Relaxed structures: Tl(0001) on CaF2(110) (fluorite structure)

The metal film is strained to fit the substrate, and the learned potential PET-MAD placed it. DFT then relaxed the substrate's upper half and the film's two nearest planes, with the rest of the film rigid.

The strained film alone (40 Tl atoms), relaxed in r2SCAN+rVV10:
40
Lattice="3.8298 5.4162 0 -11.4894 10.8323 0 0 0 30.1942" pbc="T T F"
Tl -1.253 3.508 16.212
Tl -2.766 6.796 16.234
Tl -6.202 7.367 16.218
Tl -5.832 13.298 16.214
Tl -9.3 13.803 16.201
Tl 0.663 6.213 16.284
Tl -0.83 9.493 16.258
Tl -4.254 10.055 16.291
Tl -7.726 10.58 16.296
Tl -11.203 11.085 16.305
Tl 2.144 4.985 18.95
Tl -1.324 5.519 18.942
Tl -4.756 6.103 18.939
Tl -4.356 12.079 18.943
Tl -7.811 12.625 18.945
Tl 0.222 2.306 18.951
Tl 0.603 8.237 18.963
Tl -2.817 8.799 18.971
Tl -6.258 9.356 18.969
Tl -9.703 9.883 18.963
Tl -1.26 3.568 21.574
Tl 0.655 6.277 21.574
Tl -2.792 6.818 21.574
Tl -6.239 7.36 21.574
Tl -0.877 9.526 21.574
Tl -4.324 10.068 21.574
Tl -7.771 10.61 21.574
Tl -11.218 11.151 21.574
Tl -5.856 13.318 21.574
Tl -9.303 13.859 21.574
Tl 0.399 2.305 24.332
Tl 2.314 5.013 24.332
Tl -1.133 5.554 24.332
Tl -4.579 6.096 24.332
Tl 0.782 8.263 24.332
Tl -2.664 8.804 24.332
Tl -6.111 9.346 24.332
Tl -9.558 9.887 24.332
Tl -4.196 12.054 24.332
Tl -7.643 12.595 24.332

The substrate's slab alone (25 Ca and 50 F atoms), relaxed in r2SCAN+rVV10:
75
Lattice="3.8298 5.4162 0 -11.4894 10.8323 0 0 0 30.1942" pbc="T T F"
F -1.915 4.127 5.501
F 1.915 4.127 5.501
F -5.745 6.711 5.5
F -1.915 6.711 5.5
F 1.915 6.711 5.5
F -9.575 9.543 5.501
F -5.745 9.543 5.501
F -1.915 9.543 5.501
F -9.575 12.127 5.5
F -5.745 12.127 5.5
Ca 0 0.003 5.657
Ca -3.83 5.419 5.657
Ca 0 5.419 5.657
Ca -7.66 10.835 5.657
Ca -3.83 10.835 5.657
F 0 1.362 7.443
Ca -1.915 2.71 7.361
Ca 1.915 2.71 7.361
F -3.83 4.058 7.443
F 0 4.058 7.443
F -3.83 6.779 7.443
F 0 6.779 7.443
Ca -5.745 8.126 7.361
Ca -1.915 8.126 7.361
F -7.66 9.475 7.443
F -3.83 9.475 7.443
F -7.66 12.195 7.443
F -3.83 12.195 7.443
Ca -5.745 13.542 7.361
F -7.66 14.891 7.443
Ca 0 0 9.341
F -1.915 4.062 9.341
F 1.915 4.062 9.341
Ca -3.83 5.416 9.341
Ca 0 5.416 9.341
F -5.745 6.77 9.341
F -1.915 6.77 9.341
F 1.915 6.77 9.341
F -9.575 9.478 9.341
F -5.745 9.478 9.341
F -1.915 9.478 9.341
Ca -7.66 10.832 9.341
Ca -3.83 10.832 9.341
F -9.575 12.186 9.341
F -5.745 12.186 9.341
F 0 1.36 11.239
F -3.83 4.056 11.239
F 0 4.057 11.239
F -3.83 6.776 11.239
F 0 6.776 11.239
F -7.66 9.473 11.239
F -3.83 9.473 11.239
F -7.66 12.192 11.239
F -3.83 12.192 11.239
F -7.66 14.889 11.239
Ca -1.915 2.708 11.322
Ca 1.915 2.709 11.322
Ca -5.745 8.125 11.322
Ca -1.915 8.125 11.322
Ca -5.745 13.541 11.322
Ca 0 0.001 13.025
Ca -3.83 5.417 13.025
Ca 0 5.417 13.025
Ca -7.66 10.833 13.025
Ca -3.83 10.833 13.025
F -1.915 4.126 13.18
F 1.915 4.126 13.18
F -5.745 6.71 13.18
F -1.915 6.71 13.18
F 1.915 6.71 13.18
F -9.575 9.542 13.18
F -5.745 9.542 13.18
F -1.915 9.542 13.18
F -9.575 12.126 13.18
F -5.745 12.126 13.18

The strained film alone (40 Tl atoms), relaxed in r2SCAN+rVV10:
40
Lattice="3.8298 5.4162 0 -11.4894 10.8323 0 0 0 30.1942" pbc="T T F"
Tl -1.157 3.49 15.539
Tl 0.758 6.198 15.539
Tl -2.689 6.74 15.539
Tl -6.136 7.281 15.539
Tl -0.774 9.448 15.539
Tl -4.221 9.99 15.539
Tl -7.667 10.531 15.539
Tl -11.114 11.073 15.539
Tl -5.753 13.239 15.539
Tl -9.2 13.781 15.539
Tl 0.28 2.224 18.259
Tl 2.195 4.932 18.259
Tl -1.252 5.474 18.259
Tl -4.699 6.016 18.259
Tl 0.663 8.182 18.259
Tl -2.784 8.724 18.259
Tl -6.231 9.265 18.259
Tl -9.677 9.807 18.259
Tl -4.316 11.973 18.259
Tl -7.762 12.515 18.259
Tl -1.192 3.486 20.885
Tl 0.723 6.194 20.885
Tl -2.724 6.735 20.885
Tl -6.171 7.277 20.885
Tl -0.809 9.443 20.885
Tl -4.256 9.985 20.885
Tl -7.702 10.527 20.885
Tl -11.149 11.068 20.885
Tl -5.788 13.235 20.885
Tl -9.234 13.776 20.885
Tl 0.468 2.222 23.643
Tl 2.383 4.93 23.643
Tl -1.064 5.472 23.643
Tl -4.511 6.013 23.643
Tl 0.851 8.18 23.643
Tl -2.596 8.721 23.643
Tl -6.043 9.263 23.643
Tl -9.49 9.804 23.643
Tl -4.128 11.971 23.643
Tl -7.575 12.512 23.643
